Relaxed point defects in FeAl5 (I4/mcm)

Each is one defect in a periodic cell, named by the atoms that it adds and removes. Nearby atoms may have rearranged, and its site needn't be the most stable one. Unless it was free, the lattice is the bulk crystal's, which may come from another functional.

One Al vacancy (Al79Fe16), relaxed in r2SCAN:
95
Lattice="0 12.5589 0 -6.2795 -6.2795 -9.5397 -25.1178 0 -19.0795" pbc="T T T"
Al -30.416 4.143 -27.218
Al -29.823 -1.566 -26.234
Fe -28.27 3.084 -26.219
Al -27.237 -5.336 -25.247
Al -27.303 0.954 -25.244
Al -28.238 -3.096 -23.877
Al -25.127 -0.017 -23.837
Al -24.145 2.14 -22.463
Al -26.117 4.112 -22.463
Al -24.13 -4.113 -22.438
Al -26.093 -2.159 -22.418
Al -27.292 0.965 -22.421
Al -27.271 7.277 -22.449
Fe -25.108 0 -21.464
Fe -21.993 3.15 -21.448
Fe -25.107 6.265 -21.448
Al -24.131 -2.159 -20.486
Al -20.996 -0.979 -20.49
Al -22.95 0.984 -20.51
Al -24.173 4.084 -20.55
Al -21 5.293 -20.481
Al -22.964 7.257 -20.481
Al -25.092 0.018 -19.091
Al -22.013 3.128 -19.051
Al -18.855 6.278 -19.074
Al -21.979 9.402 -19.074
Al -17.865 -2.166 -17.66
Al -20.983 -1.013 -17.667
Al -22.922 0.95 -17.668
Al -19.773 2.128 -17.681
Al -17.834 4.12 -17.678
Al -21.017 5.257 -17.662
Al -23 7.24 -17.662
Al -19.823 8.434 -17.653
Fe -15.71 -3.12 -16.694
Fe -18.818 -0.012 -16.694
Fe -21.865 3.035 -16.694
Fe -18.893 6.267 -16.679
Al -14.755 -5.259 -15.708
Al -16.663 -0.965 -15.728
Al -14.705 0.994 -15.735
Al -17.817 2.153 -15.721
Al -19.78 4.094 -15.721
Al -16.694 5.308 -15.71
Al -17.869 8.438 -15.702
Al -19.819 10.388 -15.702
Al -15.706 -3.123 -14.303
Al -18.821 -0.007 -14.303
Al -15.673 3.15 -14.314
Al -11.578 -4.116 -12.878
Al -13.532 -2.152 -12.898
Al -14.714 0.984 -12.897
Al -11.564 2.17 -12.907
Al -13.528 4.134 -12.907
Al -16.67 5.302 -12.903
Al -14.701 7.265 -12.909
Al -16.663 11.594 -12.896
Fe -12.557 0.006 -11.924
Fe -15.692 3.142 -11.925
Fe -12.535 6.277 -11.941
Al -8.434 -0.972 -10.971
Al -10.398 0.982 -10.951
Al -13.534 2.164 -10.951
Al -11.585 4.114 -10.953
Al -11.578 -2.154 -10.946
Al -8.411 5.315 -10.925
Al -10.383 7.287 -10.925
Al -13.547 8.442 -10.941
Al -9.401 -3.114 -9.551
Al -6.291 -0.035 -9.512
Al -9.427 3.156 -9.546
Al -12.542 6.272 -9.546
Al -8.469 -0.945 -8.128
Al -10.431 0.995 -8.127
Al -7.291 2.205 -8.142
Al -8.429 5.319 -8.147
Al -10.379 7.269 -8.147
Al -7.226 8.473 -8.144
Fe -6.384 0.113 -7.155
Fe -6.258 6.343 -7.17
Fe -9.355 9.44 -7.17
Al -5.325 2.197 -6.181
Al -7.265 4.16 -6.182
Al -4.111 5.284 -6.17
Al -5.249 8.467 -6.187
Al -7.232 10.45 -6.187
Al -6.235 0.019 -4.798
Al -3.156 3.13 -4.758
Al -6.269 6.305 -4.775
Al -4.117 5.307 -3.364
Al -4.075 11.624 -3.299
Fe -3.14 3.149 -2.385
Fe -3.142 9.443 -2.401
Al -0.956 2.183 -1.428
Al -0.977 8.431 -1.401
